Relaxed structures: P63/mmc GaSe(0001) on Cm ScAl3N4(010) [wurtzite (11-20)]

9 cells of GaSe(0001) on 2 of ScAl3N4(010), with [2-1-10] along [001]; the film is strained by +3.6% and −0.8% in the plane and −0.6% along its normal. The learned potential PET-MAD placed the film on the substrate, for up to three pairs of terminations. DFT then relaxed up to 6 Å on each side of the interface, with the rest of the substrate held and the rest of the film rigid, and the same atoms of each slab alone.

The interface (72 Al, 54 Ga, 96 N, 24 Sc and 54 Se atoms), relaxed in r2SCAN+rVV10:
300
Lattice="-11.1839 0 0 -5.5923 -10.1111 0 0 0 56" pbc="T T F"
Sc -8.468 -5.122 7.249
Sc -2.876 -5.122 7.249
N -6.631 -0.705 7.33
N -1.039 -0.705 7.33
N -12.135 -5.64 7.533
N -6.543 -5.64 7.533
N -13.919 -8.177 7.615
N -8.327 -8.177 7.615
N -8.405 -3.184 7.61
N -2.813 -3.184 7.61
Al -13.763 -9.981 7.699
Al -8.171 -9.981 7.699
Al -12.369 -2.451 7.734
Al -6.777 -2.451 7.734
Al -12.293 -7.402 7.826
Al -6.701 -7.402 7.826
N -9.457 -5.697 8.944
N -3.865 -5.697 8.944
Sc -11.158 -0.051 8.925
Sc -5.566 -0.051 8.925
Al -11.202 -5.015 9.022
Al -5.61 -5.015 9.022
N -11.178 -8.078 9.121
N -5.586 -8.078 9.121
Al -14.947 -7.564 9.07
Al -9.355 -7.564 9.07
N -11.183 -3.051 9.077
N -5.591 -3.051 9.077
Al -9.316 -2.51 9.065
Al -3.724 -2.51 9.065
N -9.179 -0.597 9.063
N -3.587 -0.597 9.063
Sc -8.412 -5.071 10.601
Sc -2.82 -5.071 10.601
N -6.603 -0.631 10.602
N -1.012 -0.631 10.602
Al -13.936 -10.076 10.67
Al -8.344 -10.076 10.67
N -13.956 -8.103 10.674
N -8.364 -8.103 10.674
Al -12.09 -7.496 10.711
Al -6.498 -7.496 10.711
N -12.001 -5.588 10.666
N -6.409 -5.588 10.666
N -8.4 -2.994 10.689
N -2.808 -2.994 10.689
Al -12.14 -2.508 10.695
Al -6.548 -2.508 10.695
N -11.182 -8.033 12.255
N -5.59 -8.033 12.255
Al -14.914 -7.567 12.255
Al -9.322 -7.567 12.255
N -9.426 -5.697 12.255
N -3.834 -5.697 12.255
Al -11.147 -5.003 12.255
Al -5.555 -5.003 12.255
N -11.145 -3.044 12.255
N -5.553 -3.044 12.255
Al -9.278 -2.43 12.255
Al -3.686 -2.43 12.255
N -9.187 -0.528 12.255
N -3.595 -0.528 12.255
Sc -11.183 -0.002 12.255
Sc -5.591 -0.002 12.255
Al -13.943 -10.059 13.856
Al -8.351 -10.059 13.856
N -13.941 -8.099 13.856
N -8.349 -8.099 13.856
Al -12.074 -7.486 13.856
Al -6.482 -7.486 13.856
N -11.983 -5.584 13.856
N -6.391 -5.584 13.856
Sc -13.979 -5.057 13.856
Sc -8.387 -5.057 13.856
N -8.386 -2.977 13.856
N -2.794 -2.977 13.856
Al -12.117 -2.511 13.856
Al -6.525 -2.511 13.856
N -6.63 -0.641 13.856
N -1.038 -0.641 13.856
N -11.182 -8.033 15.457
N -5.59 -8.033 15.457
Al -14.914 -7.567 15.457
Al -9.322 -7.567 15.457
N -9.426 -5.697 15.457
N -3.834 -5.697 15.457
Al -11.147 -5.003 15.457
Al -5.555 -5.003 15.457
N -11.145 -3.044 15.457
N -5.553 -3.044 15.457
Al -9.278 -2.43 15.457
Al -3.686 -2.43 15.457
N -9.187 -0.528 15.457
N -3.595 -0.528 15.457
Sc -11.183 -0.002 15.457
Sc -5.591 -0.002 15.457
Al -13.943 -10.059 17.057
Al -8.351 -10.059 17.057
N -13.941 -8.099 17.057
N -8.349 -8.099 17.057
Al -12.074 -7.486 17.057
Al -6.482 -7.486 17.057
N -11.983 -5.584 17.057
N -6.391 -5.584 17.057
Sc -13.979 -5.057 17.057
Sc -8.387 -5.057 17.057
N -8.386 -2.977 17.057
N -2.794 -2.977 17.057
Al -12.117 -2.511 17.057
Al -6.525 -2.511 17.057
N -6.63 -0.641 17.057
N -1.038 -0.641 17.057
N -11.182 -8.033 18.658
N -5.59 -8.033 18.658
Al -14.914 -7.567 18.658
Al -9.322 -7.567 18.658
N -9.426 -5.697 18.658
N -3.834 -5.697 18.658
Al -11.147 -5.003 18.658
Al -5.555 -5.003 18.658
N -11.145 -3.044 18.658
N -5.553 -3.044 18.658
Al -9.278 -2.43 18.658
Al -3.686 -2.43 18.658
N -9.187 -0.528 18.658
N -3.595 -0.528 18.658
Sc -11.183 -0.002 18.658
Sc -5.591 -0.002 18.658
Al -12.082 -7.501 20.243
Al -6.49 -7.503 20.246
N -8.379 -3.002 20.228
N -2.785 -3.003 20.226
Al -12.121 -2.499 20.244
Al -6.53 -2.498 20.242
Al -13.942 -10.06 20.261
Al -8.347 -10.059 20.258
N -13.953 -8.091 20.253
N -8.359 -8.092 20.251
N -11.989 -5.592 20.255
N -6.398 -5.595 20.255
Sc -13.986 -5.081 20.288
Sc -8.393 -5.081 20.29
N -6.611 -0.622 20.296
N -1.018 -0.624 20.295
N -11.204 -8.061 21.816
N -5.616 -8.065 21.823
Al -14.954 -7.57 21.822
Al -9.357 -7.572 21.819
Al -11.154 -5.015 21.846
Al -5.564 -5.018 21.846
N -11.166 -3.045 21.833
N -5.57 -3.048 21.824
Al -9.295 -2.454 21.784
Al -3.697 -2.451 21.78
N -9.204 -0.551 21.833
N -3.599 -0.549 21.831
N -9.417 -5.693 21.935
N -3.827 -5.69 21.933
Sc -5.6 -0.027 21.963
Sc -0.02 -0.032 21.968
N -13.992 -8.113 23.428
N -8.395 -8.118 23.432
Al -12.132 -7.573 23.427
Al -6.526 -7.58 23.447
N -11.996 -5.662 23.448
N -8.393 -3.063 23.376
N -2.801 -3.044 23.382
Al -6.58 -2.52 23.427
Al -14.007 -10.071 23.474
Al -8.412 -10.077 23.484
N -6.404 -5.668 23.452
Al -12.162 -2.515 23.452
Sc -13.967 -5.115 23.603
Sc -8.377 -5.136 23.613
N -6.695 -0.664 23.569
N -1.091 -0.659 23.606
Al -3.943 -2.344 24.646
Al -9.502 -2.359 24.666
Al -9.601 -7.551 24.769
Al -15.159 -7.524 24.793
Al -10.995 -4.949 24.827
Al -5.401 -4.936 24.821
N -11.237 -8.265 24.875
N -5.603 -8.256 24.895
N -11.119 -3.147 24.892
N -5.555 -3.138 24.877
N -9.357 -0.595 24.939
N -3.828 -0.58 24.913
N -9.463 -5.805 25.226
N -3.859 -5.767 25.214
Sc -5.75 -0.084 25.286
Sc -0.078 -0.075 25.306
Se -8.796 -4.035 28.032
Se -14.384 -7.457 28.072
Se -10.656 -7.416 28.123
Se -6.952 -7.405 28.075
Se -12.542 -4.066 28.072
Se -5.068 -4.062 28.118
Se -6.902 -0.665 28.101
Se -3.191 -0.674 28.144
Se -10.71 -0.67 28.179
Ga -12.52 -8.544 29.25
Ga -5.089 -8.513 29.242
Ga -10.655 -5.18 29.212
Ga -6.955 -5.189 29.227
Ga -3.204 -5.227 29.209
Ga -8.787 -1.872 29.203
Ga -8.789 -8.542 29.266
Ga -5.05 -1.85 29.252
Ga -1.381 -1.875 29.274
Ga -12.528 -8.57 31.677
Ga -8.797 -8.566 31.683
Ga -5.074 -8.559 31.674
Ga -10.66 -5.188 31.657
Ga -6.942 -5.194 31.665
Ga -3.205 -5.204 31.654
Ga -8.795 -1.819 31.66
Ga -5.072 -1.828 31.681
Ga -1.344 -1.84 31.693
Se -14.392 -7.419 32.804
Se -10.664 -7.419 32.804
Se -6.936 -7.419 32.804
Se -12.527 -4.048 32.804
Se -8.799 -4.048 32.804
Se -5.071 -4.048 32.804
Se -10.663 -0.678 32.804
Se -6.935 -0.678 32.804
Se -3.207 -0.678 32.804
Se -12.527 -8.58 36.057
Se -8.8 -8.58 36.057
Se -5.072 -8.58 36.057
Se -10.663 -5.21 36.057
Se -6.935 -5.21 36.057
Se -3.207 -5.21 36.057
Se -8.799 -1.84 36.057
Se -5.071 -1.84 36.057
Se -1.343 -1.84 36.057
Ga -14.391 -7.432 37.196
Ga -10.663 -7.432 37.196
Ga -6.935 -7.432 37.196
Ga -12.527 -4.061 37.196
Ga -8.799 -4.061 37.196
Ga -5.071 -4.061 37.196
Ga -10.662 -0.691 37.196
Ga -6.934 -0.691 37.196
Ga -3.207 -0.691 37.196
Ga -14.391 -7.438 39.632
Ga -10.663 -7.438 39.632
Ga -6.935 -7.438 39.632
Ga -12.527 -4.067 39.632
Ga -8.799 -4.067 39.632
Ga -5.071 -4.067 39.632
Ga -10.663 -0.697 39.632
Ga -6.935 -0.697 39.632
Ga -3.207 -0.697 39.632
Se -12.526 -8.587 40.77
Se -8.798 -8.587 40.77
Se -5.07 -8.587 40.77
Se -10.662 -5.217 40.77
Se -6.934 -5.217 40.77
Se -3.206 -5.217 40.77
Se -8.798 -1.846 40.77
Se -5.07 -1.846 40.77
Se -1.342 -1.846 40.77
Se -14.393 -7.42 44.024
Se -10.665 -7.42 44.024
Se -6.937 -7.42 44.024
Se -12.529 -4.05 44.024
Se -8.801 -4.05 44.024
Se -5.073 -4.05 44.024
Se -10.665 -0.679 44.024
Se -6.937 -0.679 44.024
Se -3.209 -0.679 44.024
Ga -12.529 -8.569 45.16
Ga -8.801 -8.569 45.16
Ga -5.073 -8.569 45.16
Ga -10.665 -5.198 45.16
Ga -6.937 -5.198 45.16
Ga -3.209 -5.198 45.16
Ga -8.801 -1.828 45.16
Ga -5.073 -1.828 45.16
Ga -1.345 -1.828 45.16
Ga -12.528 -8.567 47.602
Ga -8.8 -8.567 47.602
Ga -5.072 -8.567 47.602
Ga -10.664 -5.196 47.602
Ga -6.936 -5.196 47.602
Ga -3.208 -5.196 47.602
Ga -8.8 -1.826 47.602
Ga -5.072 -1.826 47.602
Ga -1.344 -1.826 47.602
Se -14.392 -7.42 48.741
Se -10.664 -7.42 48.741
Se -6.936 -7.42 48.741
Se -12.528 -4.05 48.741
Se -8.8 -4.05 48.741
Se -5.072 -4.05 48.741
Se -10.664 -0.679 48.741
Se -6.936 -0.679 48.741
Se -3.208 -0.679 48.741

The strained slab of P63/mmc GaSe(0001) alone (54 Ga and 54 Se atoms), relaxed in r2SCAN+rVV10:
108
Lattice="-11.1839 0 0 -5.5923 -10.1111 0 0 0 34.56" pbc="T T F"
Se -14.393 -7.418 6.95
Se -10.665 -7.418 6.95
Se -6.937 -7.418 6.95
Se -12.529 -4.048 6.95
Se -8.801 -4.048 6.95
Se -5.073 -4.048 6.95
Se -10.665 -0.678 6.95
Se -6.937 -0.678 6.95
Se -3.209 -0.678 6.95
Ga -12.531 -8.566 8.09
Ga -8.803 -8.566 8.09
Ga -5.075 -8.566 8.09
Ga -10.666 -5.196 8.09
Ga -6.939 -5.196 8.09
Ga -3.21 -5.196 8.09
Ga -8.802 -1.825 8.09
Ga -5.074 -1.825 8.09
Ga -1.346 -1.825 8.09
Ga -12.528 -8.57 10.533
Ga -8.8 -8.57 10.533
Ga -5.072 -8.57 10.533
Ga -10.664 -5.2 10.533
Ga -6.936 -5.2 10.533
Ga -3.208 -5.2 10.533
Ga -8.8 -1.829 10.533
Ga -5.072 -1.829 10.533
Ga -1.344 -1.829 10.533
Se -14.393 -7.421 11.673
Se -10.665 -7.421 11.673
Se -6.937 -7.421 11.673
Se -12.528 -4.051 11.673
Se -8.801 -4.051 11.673
Se -5.073 -4.051 11.673
Se -10.664 -0.68 11.673
Se -6.936 -0.68 11.673
Se -3.209 -0.68 11.673
Se -12.529 -8.583 14.925
Se -8.801 -8.583 14.925
Se -5.073 -8.583 14.925
Se -10.665 -5.212 14.925
Se -6.937 -5.212 14.925
Se -3.209 -5.212 14.925
Se -8.8 -1.842 14.925
Se -5.072 -1.842 14.925
Se -1.345 -1.842 14.925
Ga -14.392 -7.434 16.064
Ga -10.664 -7.434 16.064
Ga -6.936 -7.434 16.064
Ga -12.528 -4.064 16.064
Ga -8.8 -4.064 16.064
Ga -5.072 -4.064 16.064
Ga -10.664 -0.693 16.064
Ga -6.936 -0.693 16.064
Ga -3.208 -0.693 16.064
Ga -14.392 -7.44 18.5
Ga -10.664 -7.44 18.5
Ga -6.936 -7.44 18.5
Ga -12.528 -4.07 18.5
Ga -8.8 -4.07 18.5
Ga -5.072 -4.07 18.5
Ga -10.664 -0.699 18.5
Ga -6.936 -0.699 18.5
Ga -3.208 -0.699 18.5
Se -12.528 -8.589 19.638
Se -8.8 -8.589 19.638
Se -5.072 -8.589 19.638
Se -10.664 -5.219 19.638
Se -6.935 -5.219 19.638
Se -3.207 -5.219 19.638
Se -8.799 -1.848 19.638
Se -5.071 -1.848 19.638
Se -1.343 -1.848 19.638
Se -14.394 -7.422 22.892
Se -10.666 -7.422 22.892
Se -6.938 -7.422 22.892
Se -12.53 -4.052 22.892
Se -8.802 -4.052 22.892
Se -5.074 -4.052 22.892
Se -10.666 -0.682 22.892
Se -6.938 -0.682 22.892
Se -3.21 -0.682 22.892
Ga -12.531 -8.571 24.029
Ga -8.803 -8.571 24.029
Ga -5.074 -8.571 24.029
Ga -10.666 -5.2 24.029
Ga -6.938 -5.2 24.029
Ga -3.21 -5.2 24.029
Ga -8.802 -1.83 24.029
Ga -5.074 -1.83 24.029
Ga -1.346 -1.83 24.029
Ga -12.53 -8.569 26.47
Ga -8.802 -8.569 26.47
Ga -5.074 -8.569 26.47
Ga -10.665 -5.199 26.47
Ga -6.938 -5.199 26.47
Ga -3.209 -5.199 26.47
Ga -8.801 -1.828 26.47
Ga -5.073 -1.828 26.47
Ga -1.345 -1.828 26.47
Se -14.393 -7.422 27.61
Se -10.665 -7.422 27.61
Se -6.937 -7.422 27.61
Se -12.529 -4.052 27.61
Se -8.801 -4.052 27.61
Se -5.073 -4.052 27.61
Se -10.665 -0.681 27.61
Se -6.937 -0.681 27.61
Se -3.209 -0.681 27.61
